Relaxed surfaces of LaNi2Si (R-3m)

Miller indices refer to the conventional cell with roughly a = 4.0 Å, c = 15.1 Å. A slab's termination, or an adsorbate's site, needn't be the most stable one. Unless it was free, the lattice is the bulk crystal's, which may come from another functional.

A (10-14) slab (3 La, 6 Ni and 3 Si atoms), relaxed in RPBE:
12
Lattice="4.056 0 0 0 6.9113 0 0 0 21.8871" pbc="T T F"
Ni 0 2.07 8.149
La 2.028 6.665 8.344
Si 2.028 3.185 8.458
Ni 0 4.447 8.852
Ni 2.028 4.517 10.39
La 0 2.151 10.944
Si 0 5.606 10.944
Ni 2.028 6.695 11.497
Ni 0 6.765 13.035
Si 2.028 1.116 13.429
La 2.028 4.548 13.543
Ni 0 2.231 13.738

A (10-14) slab with CO added as an adsorbate (1 C, 6 La, 12 Ni, 1 O and 6 Si atoms), relaxed in RPBE with the first 14 atoms held:
26
Lattice="4.056 6.9113 0 -4.056 6.9113 0 0 0 21.8871" pbc="T T F"
Ni 0 2.07 6.899
Ni 0 8.981 6.899
La -2.028 6.665 7.094
La 2.028 6.665 7.094
Si -2.028 10.096 7.208
Si 2.028 10.096 7.208
Ni 0 4.447 7.602
Ni 0 11.358 7.602
Ni -2.028 4.517 9.14
Ni 2.028 4.517 9.14
La 0 2.151 9.694
Si 0 5.606 9.694
La 0 9.062 9.694
Si 0 12.517 9.694
Ni -2.033 6.708 10.236
Ni 2.025 6.706 10.226
Ni -0.005 6.808 11.752
Ni -0.006 13.786 11.751
Si 2.029 8.05 12.162
Si -2.047 8.055 12.175
La -2.006 4.575 12.308
La 2.079 4.632 12.365
Ni -0.003 9.192 12.427
Ni -0.011 2.127 12.945
C 0.201 3.344 14.172
O 0.596 4.276 14.817

A (10-14) slab with CO added as an adsorbate (1 C, 6 La, 12 Ni, 1 O and 6 Si atoms), relaxed in RPBE with the first 14 atoms held:
26
Lattice="4.056 6.9113 0 -4.056 6.9113 0 0 0 21.8871" pbc="T T F"
Ni 0 2.07 6.899
Ni 0 8.981 6.899
La -2.028 6.665 7.094
La 2.028 6.665 7.094
Si -2.028 10.096 7.208
Si 2.028 10.096 7.208
Ni 0 4.447 7.602
Ni 0 11.358 7.602
Ni -2.028 4.517 9.14
Ni 2.028 4.517 9.14
La 0 2.151 9.694
Si 0 5.606 9.694
La 0 9.062 9.694
Si 0 12.517 9.694
Ni -1.982 6.68 10.295
Ni 1.982 6.68 10.295
Ni 0 13.692 11.753
Ni 0 6.714 12.106
Si -2.046 8.098 12.112
Si 2.046 8.098 12.112
La -2.083 4.51 12.297
La 2.083 4.51 12.297
Ni 0 9.195 12.45
Ni 0 2.24 12.465
C 0 6.105 13.755
O 0 5.874 14.916

A (10-14) slab (6 La, 12 Ni and 6 Si atoms), relaxed in RPBE with the first 14 atoms held:
24
Lattice="4.056 6.9113 0 -4.056 6.9113 0 0 0 21.8871" pbc="T T F"
Ni 0 2.07 6.899
Ni 0 8.981 6.899
La -2.028 6.665 7.094
La 2.028 6.665 7.094
Si -2.028 10.096 7.208
Si 2.028 10.096 7.208
Ni 0 4.447 7.602
Ni 0 11.358 7.602
Ni -2.028 4.517 9.14
Ni 2.028 4.517 9.14
La 0 2.151 9.694
Si 0 5.606 9.694
La 0 9.062 9.694
Si 0 12.517 9.694
Ni -2.028 6.696 10.247
Ni 2.028 6.696 10.247
Ni 0 6.769 11.784
Ni 0 13.676 11.785
Si -2.029 8.023 12.182
Si 2.027 8.023 12.182
La -2.028 4.544 12.302
La 2.027 4.543 12.301
Ni -0.001 2.226 12.507
Ni 0 9.144 12.497
